Relaxed structures: Ca4As2ClI

The As and Cl atoms of Ca4As2ClI were arranged in different patterns on the sites that they share. All patterns used one cell of 16 atoms with 6 of these sites, and the atoms and the lattice relaxed.

Ca4As2ClI (R-3m), R-3m order with 40% unlike pairs, relaxed in r2SCAN (VASP):
{"group": "R-3m", "cell": {"a": 4.334, "c": 42.61}, "sites": [["As", "6c", 0, 0, 0.2451], ["Ca", "6c", 0, 0, 0.1226], ["Ca", "6c", 0, 0, 0.3873], ["Cl", "3b", 0, 0, 0.5], ["I", "3a", 0, 0, 0]]}

Ca4As2ClI (R-3m), R-3m order with 40% unlike pairs, relaxed in PBEsol (Quantum ESPRESSO):
{"group": "R-3m", "cell": {"a": 4.278, "c": 41.982}, "sites": [["As", "6c", 0, 0, 0.2452], ["Ca", "6c", 0, 0, 0.123], ["Ca", "6c", 0, 0, 0.3869], ["Cl", "3b", 0, 0, 0.5], ["I", "3a", 0, 0, 0]]}

Ca4As2ClI (R-3m), R-3m order with 20% unlike pairs, unstable to distortion according to a learned potential, relaxed in PBEsol (Quantum ESPRESSO):
{"group": "R-3m", "cell": {"a": 4.716, "c": 70.832}, "sites": [["As", "6c", 0, 0, 0.2404], ["As", "6c", 0, 0, 0.3812], ["Ca", "6c", 0, 0, 0.0656], ["Ca", "6c", 0, 0, 0.1986], ["Ca", "6c", 0, 0, 0.3036], ["Ca", "6c", 0, 0, 0.4276], ["Cl", "6c", 0, 0, 0.1316], ["I", "3a", 0, 0, 0], ["I", "3b", 0, 0, 0.5]]}

Ca4As2ClI (R3m), R3m order with 20% unlike pairs, relaxed in r2SCAN (VASP):
{"group": "R3m", "cell": {"a": 4.754, "c": 36.286}, "sites": [["As", "3a", 0, 0, 0.5162], ["As", "3a", 0, 0, 0.7589], ["Ca", "3a", 0, 0, 0.1284], ["Ca", "3a", 0, 0, 0.3904], ["Ca", "3a", 0, 0, 0.5997], ["Ca", "3a", 0, 0, 0.8523], ["Cl", "3a", 0, 0, 0.259], ["I", "3a", 0, 0, 0.9955]]}

Ca4As2ClI (R3m), R3m order with 20% unlike pairs, relaxed in PBEsol (Quantum ESPRESSO):
{"group": "R3m", "cell": {"a": 4.692, "c": 35.423}, "sites": [["As", "3a", 0, 0, 0.5145], ["As", "3a", 0, 0, 0.758], ["Ca", "3a", 0, 0, 0.1291], ["Ca", "3a", 0, 0, 0.3906], ["Ca", "3a", 0, 0, 0.6014], ["Ca", "3a", 0, 0, 0.8565], ["Cl", "3a", 0, 0, 0.2567], ["I", "3a", 0, 0, 0.9937]]}

Ca4As2ClI (R3m), R3m order with 10% unlike pairs, unstable to distortion according to a learned potential, relaxed in PBEsol (Quantum ESPRESSO):
{"group": "R3m", "cell": {"a": 4.303, "c": 82.678}, "sites": [["As", "3a", 0, 0, 0.2501], ["As", "3a", 0, 0, 0.3788], ["As", "3a", 0, 0, 0.6229], ["As", "3a", 0, 0, 0.8766], ["Ca", "3a", 0, 0, 0.0619], ["Ca", "3a", 0, 0, 0.1948], ["Ca", "3a", 0, 0, 0.3059], ["Ca", "3a", 0, 0, 0.4377], ["Ca", "3a", 0, 0, 0.5634], ["Ca", "3a", 0, 0, 0.6936], ["Ca", "3a", 0, 0, 0.8064], ["Ca", "3a", 0, 0, 0.9367], ["Cl", "3a", 0, 0, 0.1216], ["Cl", "3a", 0, 0, 0.7533], ["I", "3a", 0, 0, 0.0014], ["I", "3a", 0, 0, 0.4963]]}
